Relaxed surfaces of MgZn2Te2S (Imm2)

Miller indices refer to the conventional cell with roughly a = 12.6 Å, b = 4.2 Å, c = 5.9 Å. A slab's termination, or an adsorbate's site, needn't be the most stable one. Unless it was free, the lattice is the bulk crystal's, which may come from another functional.

A (100) slab (2 Mg, 2 S, 4 Te and 4 Zn atoms), relaxed in r2SCAN+rVV10:
12
Lattice="4.2323 0 0 0 5.9461 0 0 0 24.8142" pbc="T T F"
Te 0 1.817 6.947
Zn 2.116 2.951 7.853
Mg 0 0.077 9.124
S 2.116 4.729 9.307
Te 0 1.857 11.319
Zn 2.116 3.431 11.282
Zn 0 0.457 13.532
Te 2.116 4.83 13.495
S 0 1.755 15.507
Mg 2.116 3.05 15.69
Zn 0 5.924 16.961
Te 2.116 4.79 17.867

A (312) slab (5 Mg, 5 S, 10 Te and 10 Zn atoms), relaxed in r2SCAN+rVV10 with the first 6 atoms held:
30
Lattice="7.2598 0 0 -0.0322 10.3442 0 0 0 23.0822" pbc="T T F"
Mg 4.804 6.935 11.366
S 4.711 9.401 11.514
Te 7.116 2.433 11.611
Te 2.236 5.881 11.594
Zn 6.926 10.159 11.567
Zn 2.364 3.264 11.716
Te 2.215 5.899 7.155
Te 4.519 9.379 7.157
S 7.107 2.651 7.315
Mg 6.866 0.334 7.762
Zn 1.857 3.469 7.881
Zn 4.462 6.925 7.899
Mg 6.009 3.559 9.267
S 5.949 6.011 9.387
Zn 0.98 6.658 9.357
Te 3.514 2.382 9.513
Te 1.094 9.282 9.534
Zn 3.62 10.08 9.53
S 3.546 2.471 13.592
Mg 3.589 10.341 13.557
Te 5.893 5.873 13.695
Te 0.99 9.328 13.688
Zn 5.787 3.231 13.783
Zn 1.118 6.706 13.895
Mg 2.062 3.596 15.153
Zn 4.185 7.002 15.265
Zn 6.729 0.101 15.401
S 2.26 5.913 15.717
Te 6.938 2.564 16.049
Te 4.451 9.421 16.055

A (010) slab (5 Mg, 5 S, 10 Te and 10 Zn atoms), relaxed in r2SCAN+rVV10:
30
Lattice="5.9461 0 0 0 12.5519 0 0 0 22.7845" pbc="T T F"
Te 1.834 2.15 6.895
Te 1.834 10.402 6.895
S 1.695 6.276 7.213
Zn 0.676 4.315 7.638
Zn 0.676 8.237 7.638
Mg 0.345 0 7.681
Zn 3.153 1.949 9.158
Zn 3.153 10.603 9.158
S 4.486 0 9.288
Te 4.652 4.133 9.282
Mg 2.895 6.276 9.311
Te 4.652 8.419 9.282
Mg 5.746 0 11.392
Te 1.696 2.079 11.392
Zn 0.266 4.306 11.392
S 1.558 6.276 11.392
Zn 0.266 8.246 11.392
Te 1.696 10.472 11.392
S 4.486 0 13.497
Te 4.652 4.133 13.502
Mg 2.895 6.276 13.473
Te 4.652 8.419 13.502
Zn 3.153 1.949 13.626
Zn 3.153 10.603 13.626
Mg 0.345 0 15.104
Zn 0.676 4.315 15.147
Zn 0.676 8.237 15.147
S 1.695 6.276 15.571
Te 1.834 2.15 15.89
Te 1.834 10.402 15.89
